Relaxed structures from a DFT study of interstitial Ni at the Ga core of the 30° Shockley partial in GaAs (F-43m)

They can include metastable forms and reference structures, such as a clean host or a free molecule. Learned potentials proposed many of the starting structures, and made any amorphous part.

The defect in the perfect supercell (As288Ga288Ni, charge +1, net moment 1 μB), relaxed in r2SCAN:
577
Lattice="20.8284 -19.6372 0 20.8284 19.6372 0 0 0 16.0337" pbc="T T T"
As 20.829 -17.182 0.001
Ga 23.146 -16.363 0
As 16.2 -13.909 0.001
As 23.143 -13.909 0.001
Ga 18.515 -13.09 0.002
Ga 25.458 -13.091 0.001
As 11.569 -10.632 0.002
As 18.514 -10.637 0.001
As 25.456 -10.637 0.001
Ga 13.884 -9.817 0.002
Ga 20.828 -9.819 0.001
Ga 27.77 -9.82 0.002
As 13.885 -7.364 0.001
As 20.827 -7.365 0.001
As 27.77 -7.365 0.001
Ga 9.257 -6.544 0.001
Ga 16.199 -6.546 0.001
Ga 23.14 -6.546 0.002
Ga 30.082 -6.547 0.008
As 9.257 -4.09 0.001
As 16.198 -4.092 0.001
As 23.137 -4.092 0.003
As 30.06 -4.091 0.019
As 37.02 -4.086 0.01
Ga 4.632 -3.272 0
Ga 11.571 -3.273 0.001
Ga 18.512 -3.274 0.002
Ga 25.447 -3.271 0.006
Ga 32.363 -3.269 0.045
As 4.631 -0.818 0
As 11.571 -0.819 0.001
As 18.512 -0.819 0.002
As 25.444 -0.817 0.008
As 32.389 -0.811 0.015
As 39.352 -0.823 0.01
Ga 0.014 0.003 0.003
Ga 6.945 0.001 0
Ga 13.885 -0.002 0.001
Ga 20.824 0 0.003
Ga 27.751 0.009 0.019
Ga 34.697 0.033 0.045
As 6.943 2.455 0.001
As 13.884 2.453 0.001
As 20.825 2.454 0.002
As 27.761 2.461 0.009
As 34.705 2.478 0.019
Ga 9.258 3.271 0.001
Ga 16.198 3.269 0.001
Ga 23.137 3.274 0.004
Ga 30.069 3.288 0.019
Ga 37.028 3.276 0.008
As 9.256 5.727 0.001
As 16.199 5.725 0.001
As 23.14 5.728 0.002
As 30.079 5.738 0.007
Ga 11.571 6.542 0.001
Ga 18.513 6.542 0.001
Ga 25.453 6.548 0.004
Ga 32.394 6.553 0.006
As 11.571 8.999 0.002
As 18.515 8.998 0.001
As 25.455 9.002 0.002
Ga 13.887 9.804 0.003
Ga 20.83 9.816 0
Ga 27.769 9.821 0.002
As 13.894 12.265 0.011
As 20.831 12.271 0
As 27.771 12.274 0.001
Ga 23.146 13.091 0
As 23.145 15.545 0
Ga 19.675 -16.361 2.006
As 19.672 -13.908 2.006
As 26.613 -13.91 2.005
Ga 15.041 -13.088 2.007
Ga 21.987 -13.09 2.006
As 15.042 -10.636 2.005
As 21.985 -10.637 2.005
As 28.926 -10.638 2.006
Ga 10.412 -9.815 2.007
Ga 17.357 -9.818 2.006
Ga 24.299 -9.819 2.006
As 10.413 -7.362 2.005
As 17.356 -7.364 2.005
As 24.298 -7.364 2.006
As 31.239 -7.367 2.009
Ga 12.728 -6.545 2.005
Ga 19.67 -6.546 2.006
Ga 26.61 -6.546 2.007
Ga 33.549 -6.549 2.008
As 5.786 -4.091 2.005
As 12.728 -4.091 2.005
As 19.668 -4.092 2.006
As 26.601 -4.091 2.011
As 33.55 -4.093 2.021
Ga 8.101 -3.272 2.005
Ga 15.042 -3.274 2.005
Ga 21.98 -3.273 2.007
Ga 28.907 -3.268 2.022
Ga 35.858 -3.264 2.015
As 1.162 -0.819 2.006
As 8.101 -0.818 2.005
As 15.042 -0.819 2.005
As 21.979 -0.819 2.008
As 28.918 -0.814 2.016
As 35.87 -0.812 2.021
Ga 3.477 0.001 2.005
Ga 10.415 -0.001 2.005
Ga 17.355 -0.002 2.006
Ga 24.289 0.003 2.012
Ga 31.228 0.01 2.022
Ga 38.185 0.008 2.008
As 3.472 2.455 2.005
As 10.414 2.454 2.005
As 17.355 2.453 2.005
As 24.293 2.456 2.009
As 31.234 2.462 2.015
As 38.186 2.459 2.008
Ga 5.787 3.273 2.005
Ga 12.727 3.271 2.005
Ga 19.668 3.272 2.006
Ga 26.604 3.279 2.013
Ga 33.544 3.29 2.022
As 12.727 5.726 2.005
As 19.67 5.727 2.006
As 26.609 5.732 2.009
As 33.552 5.739 2.011
Ga 8.099 6.544 2.006
Ga 15.042 6.539 2.005
Ga 21.983 6.545 2.006
Ga 28.921 6.553 2.011
As 15.045 8.995 2.006
As 21.985 9 2.005
As 28.926 9.005 2.007
Ga 10.412 9.814 2.007
Ga 17.357 9.816 2.003
Ga 24.299 9.819 2.006
As 17.359 12.274 2.003
As 24.3 12.273 2.005
Ga 19.675 13.088 2.003
Ga 26.615 13.092 2.005
As 19.671 15.543 2.003
Ga 21.987 16.364 2.002
As 20.83 -17.181 4.009
Ga 23.145 -16.363 4.009
As 16.199 -13.906 4.01
As 23.143 -13.909 4.009
Ga 18.515 -13.089 4.01
Ga 25.457 -13.092 4.01
As 11.569 -10.63 4.012
As 18.514 -10.636 4.01
As 25.456 -10.637 4.01
Ga 13.884 -9.816 4.01
Ga 20.828 -9.818 4.01
Ga 27.769 -9.82 4.01
As 13.885 -7.363 4.01
As 20.827 -7.364 4.01
As 27.768 -7.365 4.01
Ga 9.257 -6.544 4.009
Ga 16.199 -6.545 4.01
Ga 23.14 -6.546 4.01
Ga 30.079 -6.546 4.012
As 9.257 -4.09 4.009
As 16.198 -4.092 4.01
As 23.135 -4.092 4.012
As 30.078 -4.091 4.015
As 37.027 -4.091 4.007
Ga 4.63 -3.272 4.008
Ga 11.571 -3.273 4.009
Ga 18.511 -3.274 4.01
Ga 25.445 -3.271 4.015
Ga 32.389 -3.27 4.019
As 4.632 -0.818 4.008
As 11.571 -0.819 4.009
As 18.511 -0.819 4.011
As 25.449 -0.817 4.014
As 32.396 -0.816 4.016
As 39.346 -0.818 4.004
Ga 0.005 0.003 4.007
Ga 6.946 0 4.009
Ga 13.885 -0.001 4.009
Ga 20.823 0 4.012
Ga 27.76 0.006 4.018
Ga 34.707 0.009 4.019
As 6.943 2.454 4.009
As 13.884 2.453 4.009
As 20.824 2.454 4.011
As 27.764 2.459 4.015
As 34.711 2.461 4.015
Ga 9.257 3.271 4.009
Ga 16.198 3.269 4.009
Ga 23.136 3.274 4.012
Ga 30.075 3.281 4.018
Ga 37.026 3.279 4.012
As 9.256 5.726 4.009
As 16.2 5.724 4.009
As 23.14 5.728 4.011
As 30.081 5.733 4.014
Ga 11.57 6.542 4.009
Ga 18.512 6.544 4.009
Ga 25.452 6.549 4.012
Ga 32.394 6.555 4.014
As 11.57 8.998 4.009
As 18.514 9 4.008
As 25.455 9.002 4.01
Ga 13.884 9.812 4.008
Ga 20.828 9.817 4.008
Ga 27.769 9.822 4.012
As 13.886 12.269 4.005
As 20.83 12.272 4.007
As 27.771 12.275 4.01
Ga 16.199 13.09 4.006
Ga 23.144 13.091 4.008
As 23.142 15.546 4.007
Ga 18.515 16.365 4.006
Ga 19.674 -16.361 6.013
As 19.672 -13.908 6.013
As 26.614 -13.91 6.013
Ga 15.041 -13.087 6.013
Ga 21.987 -13.09 6.013
As 15.042 -10.634 6.014
As 21.985 -10.636 6.014
As 28.927 -10.638 6.013
Ga 10.411 -9.813 6.015
Ga 17.357 -9.817 6.014
Ga 24.299 -9.819 6.014
As 10.413 -7.361 6.014
As 17.356 -7.364 6.014
As 24.297 -7.364 6.014
As 31.241 -7.367 6.012
Ga 33.554 -6.552 6.006
Ga 12.728 -6.545 6.014
Ga 19.67 -6.546 6.014
Ga 26.609 -6.546 6.014
As 5.786 -4.091 6.012
As 12.727 -4.091 6.014
As 19.667 -4.092 6.015
As 26.607 -4.091 6.016
As 33.558 -4.097 6.009
Ga 8.101 -3.272 6.013
Ga 15.041 -3.274 6.014
Ga 21.979 -3.272 6.016
Ga 28.917 -3.271 6.015
Ga 35.87 -3.272 6.012
As 1.163 -0.818 6.009
As 8.101 -0.818 6.013
As 15.041 -0.819 6.014
As 21.982 -0.818 6.016
As 28.922 -0.816 6.019
As 35.877 -0.818 6.009
Ga 3.477 0.001 6.011
Ga 10.415 -0.001 6.013
Ga 17.354 -0.002 6.015
Ga 24.293 0.003 6.018
Ga 31.233 0.007 6.012
Ga 38.191 0.004 6.006
As 3.472 2.455 6.013
As 10.413 2.453 6.013
As 17.355 2.452 6.014
As 24.294 2.456 6.017
As 31.238 2.459 6.019
As 38.187 2.457 6.012
Ga 5.787 3.273 6.013
Ga 12.727 3.27 6.014
Ga 19.667 3.272 6.014
Ga 26.605 3.278 6.017
Ga 33.55 3.282 6.015
As 12.727 5.725 6.013
As 19.669 5.727 6.013
As 26.61 5.731 6.016
As 33.554 5.734 6.015
Ga 8.099 6.544 6.013
Ga 15.042 6.539 6.012
Ga 21.983 6.545 6.014
Ga 28.923 6.55 6.017
As 15.044 8.994 6.009
As 21.985 8.999 6.012
As 28.926 9.003 6.016
Ga 10.412 9.815 6.013
Ga 17.357 9.816 6.011
Ga 24.299 9.819 6.014
As 17.358 12.273 6.009
As 24.301 12.274 6.012
Ga 19.673 13.09 6.01
Ga 26.615 13.093 6.013
As 19.672 15.545 6.009
Ga 21.987 16.365 6.011
As 20.83 -17.181 8.016
Ga 23.146 -16.363 8.017
As 16.2 -13.906 8.017
As 23.143 -13.909 8.017
Ga 18.516 -13.088 8.017
Ga 25.457 -13.092 8.017
As 11.569 -10.632 8.019
As 18.514 -10.636 8.018
As 25.456 -10.637 8.018
Ga 13.884 -9.817 8.018
Ga 20.828 -9.818 8.018
Ga 27.769 -9.821 8.017
As 13.885 -7.364 8.018
As 20.827 -7.364 8.018
As 27.768 -7.366 8.017
Ga 30.08 -6.55 8.014
Ga 9.256 -6.544 8.018
Ga 16.199 -6.546 8.018
Ga 23.141 -6.545 8.018
As 9.256 -4.09 8.018
As 16.198 -4.092 8.019
As 23.137 -4.091 8.019
As 30.078 -4.094 8.016
As 37.027 -4.09 8.018
Ga 4.632 -3.272 8.016
Ga 11.571 -3.273 8.018
Ga 18.511 -3.274 8.019
Ga 25.448 -3.271 8.017
Ga 32.39 -3.284 8.002
As 4.632 -0.818 8.015
As 11.571 -0.819 8.018
As 18.511 -0.819 8.019
As 25.453 -0.817 8.022
As 32.413 -0.828 8.001
As 39.355 -0.82 8.003
Ga 0.011 0.003 8.011
Ga 6.946 0 8.017
Ga 13.884 -0.002 8.018
Ga 20.824 0.001 8.02
Ga 27.764 0.007 8.019
Ga 34.721 0.013 8.002
As 6.943 2.454 8.018
As 13.884 2.453 8.018
As 20.824 2.455 8.019
As 27.764 2.459 8.021
As 34.714 2.462 8.016
Ga 9.257 3.271 8.018
Ga 16.198 3.269 8.018
Ga 23.137 3.275 8.02
Ga 30.076 3.277 8.019
Ga 37.03 3.28 8.014
As 9.256 5.726 8.018
As 16.199 5.723 8.016
As 23.139 5.728 8.019
As 30.082 5.73 8.022
Ga 11.57 6.542 8.017
Ga 18.513 6.542 8.017
Ga 25.452 6.549 8.02
Ga 32.395 6.553 8.017
As 11.57 8.997 8.016
As 18.515 8.997 8.014
As 25.455 9.002 8.018
Ga 13.886 9.806 8.012
Ga 20.829 9.816 8.015
Ga 27.768 9.821 8.019
As 13.891 12.261 8.003
As 20.832 12.27 8.011
As 27.77 12.275 8.018
Ga 16.202 13.09 8.012
Ga 23.146 13.091 8.015
As 23.146 15.545 8.013
Ga 18.516 16.363 8.012
Ga 19.677 -16.36 10.02
As 19.672 -13.908 10.021
As 26.614 -13.91 10.022
Ga 15.042 -13.089 10.021
Ga 21.988 -13.09 10.021
As 15.042 -10.636 10.023
As 21.986 -10.636 10.022
As 28.926 -10.639 10.021
Ga 10.412 -9.816 10.023
Ga 17.357 -9.818 10.022
Ga 24.3 -9.818 10.022
As 10.413 -7.362 10.023
As 17.356 -7.364 10.023
As 24.299 -7.364 10.023
As 31.239 -7.368 10.019
Ga 33.555 -6.568 9.998
Ga 12.728 -6.545 10.022
Ga 19.67 -6.546 10.023
Ga 26.612 -6.547 10.021
As 5.786 -4.091 10.021
As 12.727 -4.092 10.022
As 19.669 -4.092 10.023
As 26.604 -4.091 10.022
As 33.56 -4.113 9.994
Ga 8.1 -3.272 10.022
Ga 15.041 -3.274 10.023
Ga 21.981 -3.272 10.023
Ga 28.912 -3.27 10.009
Ga 35.868 -3.271 10.023
As 1.165 -0.819 10.015
As 8.1 -0.818 10.022
As 15.041 -0.819 10.023
As 21.981 -0.818 10.024
As 28.923 -0.817 10.029
As 35.892 -0.814 9.994
Ga 3.479 0.001 10.02
Ga 10.415 -0.001 10.022
Ga 17.355 -0.002 10.023
Ga 24.293 0.003 10.024
Ga 31.233 0.006 9.966
Ga 38.205 0.009 9.997
As 3.472 2.455 10.021
As 10.413 2.454 10.022
As 17.355 2.453 10.023
As 24.294 2.456 10.024
As 31.239 2.458 10.029
As 38.188 2.459 10.018
Ga 5.787 3.273 10.022
Ga 12.727 3.27 10.022
Ga 19.668 3.272 10.023
Ga 26.605 3.278 10.024
Ga 33.548 3.286 10.009
As 12.727 5.726 10.022
As 19.669 5.727 10.022
As 26.61 5.731 10.024
As 33.553 5.736 10.022
Ga 8.1 6.543 10.021
Ga 15.043 6.537 10.02
Ga 21.983 6.545 10.023
Ga 28.922 6.55 10.023
As 15.046 8.992 10.016
As 21.985 9 10.021
As 28.926 9.003 10.023
Ga 10.412 9.812 10.02
Ga 17.36 9.81 10.018
Ga 24.298 9.819 10.022
As 17.366 12.265 10.009
As 24.3 12.274 10.021
Ga 19.68 13.085 10.015
Ga 26.614 13.092 10.022
As 19.681 15.54 10.009
Ga 21.995 16.363 10.017
As 20.83 -17.182 12.025
Ga 23.147 -16.363 12.026
As 16.198 -13.909 12.027
As 23.143 -13.909 12.026
Ga 18.516 -13.091 12.026
Ga 25.459 -13.091 12.026
As 11.569 -10.634 12.027
As 18.513 -10.637 12.027
As 25.457 -10.636 12.027
Ga 13.884 -9.818 12.027
Ga 20.828 -9.819 12.026
Ga 27.771 -9.821 12.026
As 13.885 -7.364 12.027
As 20.827 -7.365 12.027
As 27.769 -7.363 12.027
Ga 30.084 -6.552 12.023
Ga 9.256 -6.544 12.026
Ga 16.199 -6.546 12.027
Ga 23.141 -6.546 12.027
As 9.256 -4.09 12.026
As 16.198 -4.092 12.027
As 23.139 -4.091 12.028
As 30.046 -4.087 12.03
As 37.05 -4.107 12.006
Ga 32.364 -3.369 11.982
Ga 4.632 -3.272 12.025
Ga 11.571 -3.273 12.026
Ga 18.511 -3.274 12.027
Ga 25.45 -3.271 12.028
As 4.631 -0.818 12.025
As 11.571 -0.819 12.026
As 18.512 -0.819 12.027
As 25.451 -0.817 12.028
As 39.361 -0.832 11.995
Ga 0.02 0.003 12.02
Ga 6.946 0 12.026
Ga 13.885 -0.002 12.027
Ga 20.824 0 12.028
Ga 27.76 0.009 12.032
Ga 34.791 0.063 11.982
As 6.943 2.455 12.026
As 13.884 2.453 12.026
As 20.825 2.454 12.027
As 27.762 2.46 12.03
As 34.697 2.489 12.03
Ga 9.258 3.271 12.026
Ga 16.198 3.269 12.027
Ga 23.137 3.274 12.028
Ga 30.072 3.279 12.032
Ga 37.033 3.275 12.023
As 9.257 5.727 12.026
As 16.199 5.724 12.026
As 23.14 5.728 12.027
As 30.081 5.731 12.028
Ga 11.571 6.541 12.026
Ga 18.513 6.542 12.026
Ga 25.452 6.548 12.028
Ga 32.395 6.55 12.027
As 11.571 8.999 12.025
As 18.515 8.998 12.025
As 25.455 9.002 12.027
Ga 13.89 9.799 12.02
Ga 20.829 9.816 12.025
Ga 27.769 9.821 12.027
As 13.904 12.26 11.996
As 20.831 12.271 12.023
As 27.77 12.274 12.026
Ga 16.221 13.071 12.017
Ga 23.146 13.091 12.025
As 23.145 15.546 12.024
Ga 18.54 16.351 12.017
As 32.348 -0.785 12.052
Ni 34.004 -1.953 13.207
Ga 19.675 -16.366 14.03
As 19.669 -13.912 14.031
As 26.615 -13.908 14.031
Ga 15.042 -13.089 14.032
Ga 21.986 -13.093 14.03
As 15.042 -10.636 14.031
As 21.984 -10.638 14.031
As 28.929 -10.634 14.031
Ga 10.411 -9.816 14.031
Ga 17.357 -9.818 14.031
Ga 24.299 -9.82 14.031
As 10.413 -7.362 14.031
As 17.356 -7.365 14.031
As 24.298 -7.365 14.031
As 31.246 -7.355 14.031
Ga 33.591 -6.625 14.011
Ga 12.728 -6.545 14.031
Ga 19.67 -6.546 14.031
Ga 26.611 -6.547 14.033
As 5.786 -4.091 14.03
As 12.727 -4.092 14.03
As 19.668 -4.092 14.031
As 26.605 -4.091 14.034
Ga 8.101 -3.272 14.03
Ga 15.041 -3.274 14.031
Ga 21.981 -3.272 14.032
Ga 35.923 -3.31 14.013
As 1.162 -0.818 14.029
As 8.101 -0.818 14.03
As 15.041 -0.819 14.031
As 21.982 -0.818 14.032
As 28.902 -0.812 14.045
Ga 3.478 0.002 14.029
Ga 10.415 -0.001 14.03
Ga 17.355 -0.002 14.031
Ga 24.293 0.003 14.034
Ga 38.271 -0.005 14.011
As 38.177 2.448 14.031
As 3.473 2.456 14.03
As 10.414 2.454 14.031
As 17.355 2.453 14.031
As 24.294 2.456 14.033
As 31.227 2.476 14.045
Ga 5.789 3.274 14.03
Ga 12.728 3.27 14.031
Ga 19.668 3.272 14.031
Ga 26.605 3.278 14.036
As 12.728 5.726 14.031
As 19.67 5.726 14.031
As 26.61 5.731 14.033
As 33.553 5.735 14.034
Ga 8.102 6.545 14.03
Ga 15.043 6.539 14.03
Ga 21.983 6.545 14.031
Ga 28.923 6.549 14.033
As 15.044 8.996 14.03
As 21.985 9 14.03
As 28.926 9.002 14.031
Ga 10.417 9.816 14.03
Ga 17.359 9.811 14.03
Ga 24.299 9.819 14.031
As 17.363 12.269 14.03
As 24.301 12.273 14.03
Ga 19.679 13.086 14.028
Ga 26.615 13.092 14.03
As 19.677 15.542 14.029
Ga 21.994 16.364 14.03
As 33.501 -4.131 14.073
Ga 28.912 -3.263 14.051
As 35.89 -0.753 14.074
Ga 31.2 0.029 14.073
Ga 33.541 3.284 14.051
Ga 16.206 13.086 16.031
Ga 18.521 16.36 16.03
